Relaxed structures: K2TlInO2Se2

Shear strain was applied to K2TlInO2Se2 between [100] and [001]. The strain is the decrease of the right angle between them, in hundredths of a radian. Indices refer to the conventional cell of the ordered crystal (Pmm2). Only the atoms relaxed in the strained cells.

K2TlInO2Se2 (Pmm2), relaxed in PBEsol (VASP):
{"group": "Pmm2", "cell": {"a": 3.614, "b": 4.241, "c": 27.456}, "sites": [["In", "1a", 0, 0, 0.7442], ["In", "1a", 0, 0, 0.9897], ["K", "1d", 0.5, 0.5, 0.1406], ["K", "1d", 0.5, 0.5, 0.395], ["K", "1d", 0.5, 0.5, 0.6481], ["K", "1d", 0.5, 0.5, 0.8938], ["O", "1c", 0.5, 0, 0.1935], ["O", "1c", 0.5, 0, 0.4482], ["O", "1c", 0.5, 0, 0.7033], ["O", "1c", 0.5, 0, 0.9486], ["Se", "1b", 0, 0.5, 0.0433], ["Se", "1b", 0, 0.5, 0.2973], ["Se", "1b", 0, 0.5, 0.5519], ["Se", "1b", 0, 0.5, 0.7979], ["Tl", "1a", 0, 0, 0.24], ["Tl", "1a", 0, 0, 0.4946]]}

K2TlInO2Se2 (Pmm2), +1.2% shear strain between [100] and [001], relaxed in PBEsol (VASP):
{"group": "Pm", "cell": {"a": 3.614, "b": 4.241, "c": 27.457, "beta": 90.69}, "sites": [["In", "1a", 0.0013, 0, 0.7442], ["In", "1a", 0.0031, 0, 0.9897], ["K", "1b", 0.4991, 0.5, 0.6481], ["K", "1b", 0.5047, 0.5, 0.8938], ["K", "1b", 0.5052, 0.5, 0.395], ["K", "1b", 0.5114, 0.5, 0.1406], ["O", "1a", 0.4956, 0, 0.1935], ["O", "1a", 0.4966, 0, 0.7033], ["O", "1a", 0.4966, 0, 0.4482], ["O", "1a", 0.4985, 0, 0.9486], ["Se", "1b", 0.002, 0.5, 0.0433], ["Se", "1b", 0.9888, 0.5, 0.5519], ["Se", "1b", 0.9946, 0.5, 0.2973], ["Se", "1b", 0.9967, 0.5, 0.7979], ["Tl", "1a", 0.0022, 0, 0.2401], ["Tl", "1a", 0.0037, 0, 0.4946]]}

K2TlInO2Se2 (Pmm2), +2.4% shear strain between [100] and [001], relaxed in PBEsol (VASP):
{"group": "Pm", "cell": {"a": 3.614, "b": 4.241, "c": 27.459, "beta": 91.38}, "sites": [["In", "1a", 0.0167, 0, 0.9897], ["In", "1a", 0.9928, 0, 0.7441], ["K", "1b", 0.4824, 0.5, 0.648], ["K", "1b", 0.5102, 0.5, 0.8938], ["K", "1b", 0.5164, 0.5, 0.3952], ["K", "1b", 0.5386, 0.5, 0.1408], ["O", "1a", 0.4799, 0, 0.4481], ["O", "1a", 0.4845, 0, 0.7033], ["O", "1a", 0.4955, 0, 0.1935], ["O", "1a", 0.5086, 0, 0.9487], ["Se", "1b", 0.021, 0.5, 0.0433], ["Se", "1b", 0.9609, 0.5, 0.5517], ["Se", "1b", 0.9934, 0.5, 0.7978], ["Se", "1b", 0.9961, 0.5, 0.2972], ["Tl", "1a", 0.0082, 0, 0.2401], ["Tl", "1a", 0.9947, 0, 0.4946]]}

K2TlInO2Se2 (Pmm2), +3.6% shear strain between [100] and [001], relaxed in PBEsol (VASP):
{"group": "Pm", "cell": {"a": 3.614, "b": 4.241, "c": 27.461, "beta": 92.06}, "sites": [["In", "1a", 0.0597, 0, 0.9903], ["In", "1a", 0.979, 0, 0.7439], ["K", "1b", 0.4392, 0.5, 0.6474], ["K", "1b", 0.4817, 0.5, 0.3946], ["K", "1b", 0.5276, 0.5, 0.8941], ["K", "1b", 0.605, 0.5, 0.1422], ["O", "1a", 0.4431, 0, 0.4476], ["O", "1a", 0.4686, 0, 0.703], ["O", "1a", 0.5118, 0, 0.1938], ["O", "1a", 0.5488, 0, 0.9492], ["Se", "1b", 0.0012, 0.5, 0.7978], ["Se", "1b", 0.0779, 0.5, 0.0441], ["Se", "1b", 0.9036, 0.5, 0.5508], ["Se", "1b", 0.9444, 0.5, 0.2962], ["Tl", "1a", 0.0419, 0, 0.2409], ["Tl", "1a", 0.9665, 0, 0.4943]]}
